Relaxed structures: YTlOSe

Superlattices of YTlOSe and YInOSe were built with (001) interfaces. Each has n planes of Tl and then n of In, and n was varied. Indices refer to the conventional cell of the ordered crystal (Pmm2). Each stands free: its atoms and lattice relaxed, so the two kinds of layer share one in-plane lattice. The two pure crystals are given unstrained, in the same structure.

Y2TlInO2Se2 (Pmm2), 2 + 2 superlattice, unstable to distortion according to a learned potential, relaxed in PBE (VASP):
{"group": "Pmm2", "cell": {"a": 3.815, "b": 4.631, "c": 26.373}, "sites": [["In", "1d", 0.5, 0.5, 0.1423], ["In", "1d", 0.5, 0.5, 0.3872], ["O", "1c", 0.5, 0, 0.204], ["O", "1c", 0.5, 0, 0.449], ["O", "1c", 0.5, 0, 0.7044], ["O", "1c", 0.5, 0, 0.9595], ["Se", "1b", 0, 0.5, 0.0556], ["Se", "1b", 0, 0.5, 0.3004], ["Se", "1b", 0, 0.5, 0.5451], ["Se", "1b", 0, 0.5, 0.8002], ["Tl", "1d", 0.5, 0.5, 0.634], ["Tl", "1d", 0.5, 0.5, 0.889], ["Y", "1a", 0, 0, 0.2395], ["Y", "1a", 0, 0, 0.4846], ["Y", "1a", 0, 0, 0.74], ["Y", "1a", 0, 0, 0.9949]]}
